Relaxed structures: Fm-3m RbF(100) on Fm-3m Na2S(111)

8 cells of RbF(100) on 7 of Na2S(111), with [01-1] along [1-21]; the film is strained by +1.4% and +0.4% in the plane and −0.1% along its normal. The learned potential PET-MAD placed the film on the substrate, for up to three pairs of terminations. DFT then relaxed up to 6 Å on each side of the interface, with the rest of the substrate held and the rest of the film rigid, and the same atoms of each slab alone.

The interface (56 F, 70 Na, 56 Rb and 35 S atoms), relaxed in r2SCAN+rVV10:
217
Lattice="0 7.9313 0 -16.0269 -3.9656 0 0 0 50.4" pbc="T T F"
Na -13.732 -2.644 7.275
Na -16.022 1.322 7.275
Na -11.443 1.322 7.275
Na -6.864 1.322 7.275
Na -2.284 1.322 7.275
Na -9.153 5.288 7.275
Na -4.574 5.288 7.275
S -16.019 -1.32 8.128
S -11.44 -1.32 8.128
S -6.861 -1.32 8.128
S -13.73 2.645 8.128
S -9.15 2.645 8.128
S -4.571 2.645 8.128
S -2.282 6.611 8.128
Na -16.016 -3.96 9.105
Na -13.726 0.006 9.105
Na -9.147 0.006 9.105
Na -4.568 0.006 9.105
Na -11.437 3.972 9.105
Na -6.858 3.972 9.105
Na -2.278 3.972 9.105
Na -11.454 -1.325 10.957
Na -6.875 -1.325 10.957
Na -13.743 2.64 10.957
Na -9.164 2.64 10.957
Na -4.585 2.64 10.957
Na -0.006 2.64 10.957
Na -2.296 6.606 10.957
S -13.737 0 11.889
S -9.158 0 11.889
S -4.579 0 11.889
S 0 0 11.889
S -11.448 3.966 11.889
S -6.869 3.966 11.889
S -2.29 3.966 11.889
Na -13.737 -2.644 12.824
Na -11.448 1.322 12.824
Na -6.869 1.322 12.824
Na -2.29 1.322 12.824
Na -9.158 5.287 12.824
Na -4.579 5.287 12.824
Na 0 5.287 12.824
Na -13.737 0 14.693
Na -9.158 0 14.693
Na -4.579 0 14.693
Na 0 0 14.693
Na -11.448 3.966 14.693
Na -6.869 3.966 14.693
Na -2.29 3.966 14.693
S -13.737 -2.644 15.628
S -11.448 1.322 15.628
S -6.869 1.322 15.628
S -2.29 1.322 15.628
S -9.158 5.287 15.628
S -4.579 5.287 15.628
S 0 5.287 15.628
Na -11.448 -1.322 16.563
Na -6.869 -1.322 16.563
Na -13.737 2.644 16.563
Na -9.158 2.644 16.563
Na -4.579 2.644 16.563
Na 0 2.644 16.563
Na -2.29 6.609 16.563
Na -13.737 -2.644 18.432
Na -11.448 1.322 18.432
Na -6.869 1.322 18.432
Na -2.29 1.322 18.432
Na -9.158 5.287 18.432
Na -4.579 5.287 18.432
Na 0 5.287 18.432
S -16.025 -1.327 19.365
S -11.454 -1.32 19.351
S -6.872 -1.316 19.362
S -13.735 2.649 19.362
S -9.153 2.645 19.351
S -4.581 2.638 19.365
S -2.29 6.61 19.362
Na -13.744 0.011 20.307
Na -9.168 0.002 20.301
Na -4.582 -0.001 20.325
Na -2.29 3.949 20.302
Na -16.025 3.965 20.324
Na -11.438 3.968 20.301
Na -6.863 3.976 20.307
Na -11.435 -1.311 22.134
Na -9.173 2.654 22.133
Na -2.29 6.589 22.138
Na -15.97 -1.338 22.186
Na -6.864 -1.28 22.16
Na -4.637 2.627 22.187
Na -13.743 2.685 22.159
S -13.779 0.014 23.111
S -9.25 0.006 23.109
S -11.359 3.972 23.109
S -6.829 3.98 23.11
S -2.29 3.959 23.081
S -4.612 -0.004 23.162
S -15.995 3.96 23.159
Na -2.289 1.356 23.801
Na -13.415 -2.536 24.128
Na -11.656 1.384 24.074
Na -7.196 1.43 24.128
Na -8.953 5.35 24.073
Na -4.498 5.303 24.068
Na -0.084 5.304 24.068
F -12.524 -2.46 26.3
F -12.2 1.488 26.307
F -8.087 1.507 26.3
F -4.288 5.437 26.32
F -0.296 5.437 26.32
F -8.412 5.454 26.307
Rb -10.254 -0.472 26.375
Rb -6.172 -0.514 26.372
Rb -2.293 -0.5 26.371
Rb -14.436 3.448 26.372
Rb -10.357 3.493 26.375
Rb -14.361 -0.449 26.459
Rb -6.253 3.52 26.459
Rb -2.292 3.475 26.464
F -4.238 1.526 26.572
F -0.348 1.523 26.57
Rb -12.334 -2.462 29.141
F -10.302 -0.477 29.138
F -6.305 -0.504 29.145
Rb -8.276 1.503 29.141
F -14.305 3.463 29.144
F -10.308 3.489 29.139
F -14.296 -0.456 29.201
F -2.292 -0.517 29.154
Rb -12.297 1.506 29.162
Rb -4.281 1.501 29.229
Rb -0.302 1.501 29.228
F -6.315 3.509 29.202
F -2.291 3.52 29.223
Rb -8.313 5.471 29.162
Rb -4.292 5.466 29.184
Rb -0.291 5.467 29.184
F -12.308 -2.463 31.963
Rb -14.311 -0.48 31.963
Rb -10.304 -0.48 31.963
Rb -6.298 -0.48 31.963
Rb -2.291 -0.48 31.963
F -12.308 1.502 31.963
F -8.301 1.502 31.963
F -4.294 1.502 31.963
F -0.287 1.502 31.963
Rb -14.311 3.485 31.963
Rb -10.304 3.485 31.963
Rb -6.298 3.485 31.963
Rb -2.291 3.485 31.963
F -8.301 5.468 31.963
F -4.294 5.468 31.963
F -0.287 5.468 31.963
Rb -12.308 -2.463 34.754
F -14.311 -0.48 34.754
F -10.304 -0.48 34.754
F -6.298 -0.48 34.754
F -2.291 -0.48 34.754
Rb -12.308 1.502 34.754
Rb -8.301 1.502 34.754
Rb -4.294 1.502 34.754
Rb -0.287 1.502 34.754
F -14.311 3.485 34.754
F -10.304 3.485 34.754
F -6.298 3.485 34.754
F -2.291 3.485 34.754
Rb -8.301 5.468 34.754
Rb -4.294 5.468 34.754
Rb -0.287 5.468 34.754
F -12.308 -2.463 37.546
Rb -14.311 -0.48 37.546
Rb -10.304 -0.48 37.546
Rb -6.298 -0.48 37.546
Rb -2.291 -0.48 37.546
F -12.308 1.502 37.546
F -8.301 1.502 37.546
F -4.294 1.502 37.546
F -0.287 1.502 37.546
Rb -14.311 3.485 37.546
Rb -10.304 3.485 37.546
Rb -6.298 3.485 37.546
Rb -2.291 3.485 37.546
F -8.301 5.468 37.546
F -4.294 5.468 37.546
F -0.287 5.468 37.546
Rb -12.298 -2.454 40.335
Rb -12.298 1.511 40.335
Rb -8.291 1.511 40.335
Rb -4.284 1.511 40.335
Rb -0.277 1.511 40.335
Rb -8.291 5.477 40.335
Rb -4.284 5.477 40.335
Rb -0.277 5.477 40.335
F -14.312 -0.476 40.364
F -10.305 -0.476 40.364
F -6.298 -0.476 40.364
F -2.292 -0.476 40.364
F -14.312 3.489 40.364
F -10.305 3.489 40.364
F -6.298 3.489 40.364
F -2.292 3.489 40.364
F -12.308 -2.464 43.08
Rb -14.311 -0.48 43.132
Rb -10.304 -0.48 43.132
Rb -6.297 -0.48 43.132
Rb -2.291 -0.48 43.132
F -12.308 1.502 43.08
F -8.301 1.502 43.08
F -4.294 1.502 43.08
F -0.288 1.502 43.08
Rb -14.311 3.486 43.132
Rb -10.304 3.486 43.132
Rb -6.297 3.486 43.132
Rb -2.291 3.486 43.132
F -8.301 5.467 43.08
F -4.294 5.467 43.08
F -0.288 5.468 43.08

The strained slab of Fm-3m RbF(100) alone (56 F and 56 Rb atoms), relaxed in r2SCAN+rVV10:
112
Lattice="0 7.9313 0 -16.0269 -3.9656 0 0 0 30.24" pbc="T T F"
Rb -14.307 -0.478 6.741
Rb -10.3 -0.478 6.741
Rb -6.293 -0.478 6.741
Rb -2.287 -0.478 6.741
Rb -14.307 3.488 6.741
Rb -10.3 3.488 6.741
Rb -6.293 3.488 6.741
Rb -2.287 3.488 6.741
F -12.304 -2.461 6.794
F -12.304 1.505 6.794
F -8.297 1.505 6.794
F -4.29 1.505 6.794
F -0.283 1.505 6.794
F -8.297 5.471 6.794
F -4.29 5.471 6.794
F -0.283 5.471 6.794
Rb -12.303 -2.461 9.544
F -14.307 -0.477 9.514
F -10.301 -0.477 9.514
F -6.294 -0.477 9.514
F -2.287 -0.477 9.514
Rb -12.303 1.504 9.544
Rb -8.296 1.504 9.544
Rb -4.29 1.504 9.544
Rb -0.283 1.504 9.544
F -14.307 3.489 9.514
F -10.301 3.489 9.514
F -6.294 3.489 9.514
F -2.287 3.489 9.514
Rb -8.296 5.47 9.544
Rb -4.29 5.47 9.544
Rb -0.283 5.47 9.544
F -12.303 -2.462 12.33
Rb -14.306 -0.48 12.33
Rb -10.299 -0.48 12.33
Rb -6.293 -0.48 12.33
Rb -2.286 -0.48 12.33
F -12.303 1.503 12.33
F -8.296 1.503 12.33
F -4.289 1.503 12.33
F -0.282 1.503 12.33
Rb -14.306 3.486 12.33
Rb -10.299 3.486 12.33
Rb -6.293 3.486 12.33
Rb -2.286 3.486 12.33
F -8.296 5.469 12.33
F -4.289 5.469 12.33
F -0.282 5.469 12.33
Rb -12.303 -2.462 15.122
F -14.306 -0.48 15.122
F -10.299 -0.48 15.122
F -6.293 -0.48 15.122
F -2.286 -0.48 15.122
Rb -12.303 1.503 15.122
Rb -8.296 1.503 15.122
Rb -4.289 1.503 15.122
Rb -0.282 1.503 15.122
F -14.306 3.486 15.122
F -10.299 3.486 15.122
F -6.293 3.486 15.122
F -2.286 3.486 15.122
Rb -8.296 5.469 15.122
Rb -4.289 5.469 15.122
Rb -0.282 5.469 15.122
F -12.303 -2.462 17.913
Rb -14.306 -0.48 17.913
Rb -10.299 -0.48 17.913
Rb -6.293 -0.48 17.913
Rb -2.286 -0.48 17.913
F -12.303 1.503 17.913
F -8.296 1.503 17.913
F -4.289 1.503 17.913
F -0.282 1.503 17.913
Rb -14.306 3.486 17.913
Rb -10.299 3.486 17.913
Rb -6.293 3.486 17.913
Rb -2.286 3.486 17.913
F -8.296 5.469 17.913
F -4.289 5.469 17.913
F -0.282 5.469 17.913
Rb -12.293 -2.454 20.702
F -14.307 -0.476 20.732
F -10.3 -0.476 20.732
F -6.293 -0.476 20.732
F -2.287 -0.476 20.732
Rb -12.293 1.512 20.702
Rb -8.286 1.512 20.702
Rb -4.279 1.512 20.702
Rb -0.272 1.512 20.702
F -14.307 3.49 20.732
F -10.3 3.49 20.732
F -6.293 3.49 20.732
F -2.287 3.49 20.732
Rb -8.286 5.478 20.702
Rb -4.279 5.478 20.702
Rb -0.272 5.478 20.702
F -12.303 -2.463 23.447
F -12.303 1.503 23.447
F -8.296 1.503 23.447
F -4.289 1.503 23.447
F -0.283 1.503 23.447
F -8.296 5.468 23.447
F -4.289 5.468 23.447
F -0.283 5.468 23.447
Rb -14.306 -0.479 23.499
Rb -10.299 -0.479 23.499
Rb -6.292 -0.479 23.499
Rb -2.286 -0.479 23.499
Rb -14.306 3.487 23.499
Rb -10.299 3.487 23.499
Rb -6.292 3.487 23.499
Rb -2.286 3.487 23.499
